Relaxed point defects in Ba2ZnO3 (C2/c)

Each is one defect in a periodic cell, named by the atoms that it adds and removes. Nearby atoms may have rearranged, and its site needn't be the most stable one. Unless it was free, the lattice is the bulk crystal's, which may come from another functional.

Zn in place of one O atom (Ba24O35Zn13, charge -5, atomic moments summing to 0.4 μB), relaxed in r2SCAN:
72
Lattice="-8.7738 -5.6872 -0.0266 -8.7738 5.6872 -0.0266 0.7608 0 -12.5618" pbc="T T T"
O -3.645 -1.189 -12.075
O -9.81 -1.109 -12.024
O -6.799 4.531 -12.032
Ba -6.514 -1.11 -11.792
Ba -12.411 -1.201 -11.588
Ba -9.493 4.439 -11.616
O -9.074 1.908 -10.909
O -3.295 1.932 -10.869
O -6.418 -3.698 -10.824
Ba -9.399 -3.348 -10.731
Ba -6.482 2.352 -10.662
Ba -12.588 2.334 -10.617
Zn -9.505 0.043 -10.483
Zn -3.569 0.012 -10.513
Zn -15.377 0.063 -10.541
O -14.052 -1 -9.508
O -5.233 0.034 -9.516
O -8.234 -1.049 -9.413
O -2.342 -1.04 -9.386
O 0.528 -0.026 -9.404
O -11.174 0.206 -9.414
Zn -6.863 0.015 -8.435
Zn -12.848 0.08 -8.333
Zn -1.088 0.105 -8.289
Ba -9.761 2.447 -8.338
Ba -7.033 -3.29 -8.189
Ba -3.989 2.268 -8.199
O -10.116 -3.663 -8.051
O -7.144 1.942 -8.07
O -13.198 1.95 -7.954
Ba -6.932 4.508 -7.301
Ba -3.862 -1.269 -7.175
Ba -9.989 -1.142 -7.191
O -6.457 -1.102 -6.906
O -12.841 -1.183 -6.85
O -9.766 4.649 -6.745
O -9.896 1.29 -6.17
O -7.289 -4.665 -5.979
O -3.919 1.061 -5.939
Ba -7.243 1.052 -5.443
Ba -9.885 -4.356 -5.25
Ba -12.159 0.733 -5.113
O -6.926 3.714 -4.854
Ba -6.214 -2.687 -4.754
O -10.822 -1.68 -4.595
O -3.727 -1.856 -4.49
Ba -13.198 -2.531 -4.424
Zn -15.849 -0.087 -4.395
Ba -9.827 3.342 -4.364
Zn -4.057 0.048 -4.204
Zn -8.937 -1.407 -4.147
O -5.555 1.005 -3.372
O -14.409 0.675 -3.338
O -8.638 5.51 -3.192
O -2.708 0.957 -3.076
O -8.422 1.64 -3.113
O -11.622 0.86 -2.683
Zn -7.168 0.249 -2.399
Zn -7.711 -1.966 -2.17
Zn -1.433 -0.067 -2.009
Zn -13.162 -0.02 -1.976
Ba -7.197 3.448 -1.963
Ba -4.085 -2.579 -1.854
Ba -10.713 -2.396 -1.818
O -13.361 -1.924 -1.625
O -10.367 3.732 -1.554
Ba -7.327 -4.664 -1.033
Ba -9.835 1.088 -1.001
Ba -4.411 1.052 -0.942
O -10.182 -4.658 -0.392
O -6.985 1.28 -0.393
O -13.45 1.05 -0.289
